Relaxed point defects in Eu2Hf7N11 (C2/m)

Each is one defect in a periodic cell, named by the atoms that it adds and removes. Nearby atoms may have rearranged, and its site needn't be the most stable one. Unless it was free, the lattice is the bulk crystal's, which may come from another functional.

One N vacancy (Eu10Hf35N54, net moment 66.3 μB), relaxed in r2SCAN:
99
Lattice="5.3197 -7.9894 0.0178 5.3197 7.9894 0.0178 -2.7896 0 15.0552" pbc="T T T"
Hf 5.304 -4.802 0.023
Hf 5.365 -1.637 0.023
Hf 0.001 0 0.005
Hf 5.365 1.637 0.023
Hf 5.304 4.802 0.023
N 6.726 -3.195 0.718
N 1.417 -1.586 0.707
N 6.742 0 0.7
N 1.417 1.586 0.707
N 6.726 3.195 0.718
Hf 2.943 0 1.266
Hf 2.824 -3.184 1.549
Hf 2.824 3.184 1.549
Hf 8.153 -1.596 1.567
Hf 8.153 1.596 1.567
N 4.204 -4.798 1.878
N 4.185 -1.569 1.867
N 9.523 0 1.881
N 4.185 1.569 1.867
N 4.204 4.798 1.878
Eu 5.511 -6.388 3.357
Eu 5.548 -3.199 3.377
N 1.999 -3.141 3.434
N 7.317 -1.602 3.449
Eu 5.532 0 3.364
N 7.317 1.602 3.449
N 1.999 3.141 3.434
Eu 5.548 3.199 3.377
Eu 5.511 6.388 3.357
N 4.237 -4.795 5.001
N 4.23 -1.571 5.016
N 9.566 0 5.017
N 4.23 1.571 5.016
N 4.237 4.795 5.001
Hf 2.809 -3.185 5.256
Hf 8.145 -1.598 5.261
Hf 8.145 1.598 5.261
Hf 2.809 3.185 5.256
Hf 2.942 0 5.535
N 6.773 -3.194 6.223
N 1.471 -1.593 6.215
N 6.782 0 6.248
N 1.471 1.593 6.215
N 6.773 3.194 6.223
Hf -0.004 0 6.741
Hf 5.302 -4.811 6.763
Hf 5.36 -1.638 6.771
Hf 5.36 1.638 6.771
Hf 5.302 4.811 6.763
N 3.925 -6.386 7.544
N 3.925 -3.196 7.547
N 3.866 0 7.467
N 3.925 3.196 7.547
N 3.925 6.386 7.544
Hf 2.545 -4.804 8.331
Hf 7.861 0 8.329
Hf 2.545 4.804 8.331
Hf 2.506 -1.628 8.361
Hf 2.506 1.628 8.361
N 1.072 -3.19 8.854
N 6.372 -1.598 8.856
N 1.071 0 8.862
N 6.372 1.598 8.856
N 1.072 3.19 8.854
Hf 5.03 -3.197 9.837
Hf -0.304 -1.593 9.833
Hf 5.05 0 9.849
Hf -0.304 1.593 9.833
Hf 5.03 3.197 9.837
N 3.608 -4.796 10.085
N 3.618 -1.589 10.075
N -1.713 0 10.064
N 3.618 1.589 10.075
N 3.608 4.796 10.085
N 0.544 -1.594 11.642
N 0.544 1.594 11.642
Eu 2.292 -6.394 11.736
Eu 2.308 -3.201 11.731
N 5.843 -3.197 11.661
Eu 2.323 0 11.706
N 5.84 0 11.665
Eu 2.308 3.201 11.731
N 5.843 3.197 11.661
Eu 2.292 6.394 11.736
N 3.648 -4.799 13.242
N 3.637 -1.596 13.239
N -1.673 0 13.212
N 3.637 1.596 13.239
N 3.648 4.799 13.242
Hf 5.025 -3.197 13.546
Hf -0.31 -1.617 13.499
Hf -0.31 1.617 13.499
Hf 5.025 3.197 13.546
Hf 5.013 0 13.563
N 1.117 -3.206 14.395
N 6.434 -1.601 14.405
N 1.079 0 14.437
N 6.434 1.601 14.405
N 1.117 3.206 14.395
